Relaxed surfaces of AgPd5Te2 (I4/mmm)

Miller indices refer to the conventional cell with roughly a = 4.0 Å, c = 19.6 Å. A slab's termination, or an adsorbate's site, needn't be the most stable one. Unless it was free, the lattice is the bulk crystal's, which may come from another functional.

A (001) slab (AgPd5Te2), relaxed in RPBE:
8
Lattice="3.9898 0 0 0 3.9898 0 0 0 21.938" pbc="T T F"
Te 0 0 7.149
Pd 1.995 0 8.869
Pd 0 1.995 8.869
Pd 0 0 10.969
Ag 1.995 1.995 10.969
Pd 1.995 0 13.069
Pd 0 1.995 13.069
Te 0 0 14.789

A (001) slab with O added as an adsorbate (Ag2OPd10Te4), relaxed in RPBE with the first 10 atoms held:
17
Lattice="3.9898 3.9898 0 -3.9898 3.9898 0 0 0 21.938" pbc="T T F"
Te 0 0 5.899
Te 0 3.99 5.899
Pd 0 1.995 7.619
Pd -1.995 3.99 7.619
Pd 1.995 3.99 7.619
Pd 0 5.985 7.619
Pd 0 0 9.719
Ag -1.995 1.995 9.719
Ag 1.995 1.995 9.719
Pd 0 3.99 9.719
Pd 0 1.995 11.662
Pd 0 5.985 11.817
Pd -1.995 3.99 11.909
Pd 1.995 3.99 11.909
Te 0 0.162 13.625
Te 0 3.828 13.625
O 0 1.995 14.624

A (001) slab with O added as an adsorbate (Ag2OPd10Te4), relaxed in RPBE with the first 10 atoms held:
17
Lattice="3.9898 3.9898 0 -3.9898 3.9898 0 0 0 21.938" pbc="T T F"
Te 0 0 5.899
Te 0 3.99 5.899
Pd 0 1.995 7.619
Pd -1.995 3.99 7.619
Pd 1.995 3.99 7.619
Pd 0 5.985 7.619
Pd 0 0 9.719
Ag -1.995 1.995 9.719
Ag 1.995 1.995 9.719
Pd 0 3.99 9.719
Pd 0 2.01 11.828
Pd -1.98 3.99 11.828
Pd 1.98 3.99 11.828
Pd 0 5.97 11.828
Te 0 0 13.472
Te 0 3.99 13.586
O 0 0 15.31

A (001) slab with O2H added as an adsorbate (Ag2HO2Pd10Te4), relaxed in RPBE with the first 10 atoms held:
19
Lattice="3.9898 3.9898 0 -3.9898 3.9898 0 0 0 21.938" pbc="T T F"
Te 0 0 5.899
Te 0 3.99 5.899
Pd 0 1.995 7.619
Pd -1.995 3.99 7.619
Pd 1.995 3.99 7.619
Pd 0 5.985 7.619
Pd 0 0 9.719
Ag -1.995 1.995 9.719
Ag 1.995 1.995 9.719
Pd 0 3.99 9.719
Pd -0.001 2.007 11.829
Pd -1.974 3.995 11.848
Pd 1.975 3.985 11.843
Pd -0.003 5.98 11.785
Te -0.006 7.954 13.522
Te -0.021 3.989 13.618
O -0.808 2.276 14.957
O -0.596 2.553 16.365
H -1.506 2.766 16.654

A (001) slab with O2H added as an adsorbate (Ag2HO2Pd10Te4), relaxed in RPBE with the first 10 atoms held:
19
Lattice="3.9898 3.9898 0 -3.9898 3.9898 0 0 0 21.938" pbc="T T F"
Te 0 0 5.899
Te 0 3.99 5.899
Pd 0 1.995 7.619
Pd -1.995 3.99 7.619
Pd 1.995 3.99 7.619
Pd 0 5.985 7.619
Pd 0 0 9.719
Ag -1.995 1.995 9.719
Ag 1.995 1.995 9.719
Pd 0 3.99 9.719
Pd 1.991 3.987 11.798
Pd -0.003 5.981 11.806
Pd 0.001 2.015 11.857
Pd -1.977 3.994 11.851
Te 3.969 3.98 13.516
Te -0.005 3.981 13.601
O -0.912 3.358 15.547
O -1.822 2.234 15.648
H -1.279 1.605 16.163
